Relaxed surfaces of CuPd (Pm-3m)

Miller indices refer to the conventional cell with roughly a = 3.0 Å. A slab's termination, or an adsorbate's site, needn't be the most stable one. Unless it was free, the lattice is the bulk crystal's, which may come from another functional.

A (110) slab (7 Cu and 7 Pd atoms), relaxed in r2SCAN:
14
Lattice="2.9799 0 0 0 4.2142 0 0 0 26.9226" pbc="T T F"
Cu 0 0 7.17
Pd 1.49 2.107 7.167
Cu 0 2.107 9.242
Pd 1.49 0 9.255
Cu 0 0 11.358
Pd 1.49 2.107 11.352
Pd 1.49 0 13.461
Cu 0 2.107 13.461
Cu 0 0 15.564
Pd 1.49 2.107 15.57
Pd 1.49 0 17.668
Cu 0 2.107 17.68
Cu 0 0 19.753
Pd 1.49 2.107 19.756

A (211) slab (13 Cu and 13 Pd atoms), relaxed in r2SCAN:
26
Lattice="4.2142 0 0 0 5.1613 0 0 0 28.8784" pbc="T T F"
Pd 0 2.551 7.284
Cu 0 5.111 7.31
Pd 2.107 1.015 8.285
Cu 2.107 3.635 8.261
Cu 0 1.671 9.627
Pd 0 4.262 9.64
Cu 2.107 0.071 10.743
Pd 2.107 2.64 10.771
Pd 0 0.85 12.022
Cu 0 3.426 12.038
Cu 2.107 1.741 13.217
Pd 2.107 4.322 13.213
Cu 0 0 14.439
Pd 0 2.581 14.439
Pd 2.107 0.839 15.666
Cu 2.107 3.42 15.662
Cu 0 1.735 16.84
Pd 0 4.311 16.857
Pd 2.107 2.521 18.108
Cu 2.107 5.09 18.135
Pd 0 0.899 19.239
Cu 0 3.49 19.251
Cu 2.107 1.526 20.617
Pd 2.107 4.147 20.593
Cu 0 0.05 21.569
Pd 0 2.61 21.594

A (210) slab (24 Cu and 24 Pd atoms), relaxed in r2SCAN:
48
Lattice="2.9799 0 0 0 13.3264 0 0 0 30.2717" pbc="T T F"
Pd 1.49 12.62 7.385
Cu 0 1.304 7.922
Cu 0 7.919 7.936
Pd 1.49 3.351 8.406
Pd 1.49 9.959 8.372
Cu 0 5.424 8.922
Cu 0 11.879 9.308
Pd 1.49 0.598 9.891
Pd 1.49 7.307 9.853
Cu 0 2.663 10.366
Cu 0 9.366 10.387
Pd 1.49 4.694 10.952
Pd 1.49 11.287 11.3
Cu 0 6.612 11.841
Cu 0 13.312 11.906
Pd 1.49 2.041 12.383
Pd 1.49 8.647 12.419
Cu 0 4.073 12.973
Cu 0 10.574 13.287
Pd 1.49 6.006 13.839
Pd 1.49 12.604 13.885
Cu 0 1.334 14.366
Cu 0 8.036 14.434
Pd 1.49 3.357 14.977
Pd 1.49 9.969 15.295
Cu 0 5.29 15.837
Cu 0 11.993 15.905
Pd 1.49 0.723 16.386
Pd 1.49 7.321 16.433
Cu 0 2.753 16.985
Cu 0 9.253 17.299
Pd 1.49 4.679 17.852
Pd 1.49 11.285 17.889
Cu 0 0.015 18.366
Cu 0 6.714 18.431
Pd 1.49 2.039 18.972
Pd 1.49 8.633 19.32
Cu 0 3.961 19.885
Cu 0 10.663 19.906
Pd 1.49 6.019 20.419
Pd 1.49 12.729 20.381
Cu 0 1.447 20.963
Cu 0 7.903 21.35
Pd 1.49 3.367 21.899
Pd 1.49 9.975 21.866
Cu 0 5.408 22.336
Cu 0 12.022 22.35
Pd 1.49 0.707 22.887

A (100) slab (5 Cu and 5 Pd atoms), relaxed in r2SCAN with the first 4 atoms held:
10
Lattice="2.9799 0 0 0 2.9799 0 0 0 27.6895" pbc="T T F"
Pd 1.49 1.49 11.61
Cu 0 0 13.1
Pd 1.49 1.49 14.59
Cu 0 0 16.08
Cu 0 0 7.205
Pd 1.49 1.49 8.613
Cu 0 0 10.111
Pd 1.49 1.49 17.565
Cu 0 0 19.042
Pd 1.49 1.49 20.492
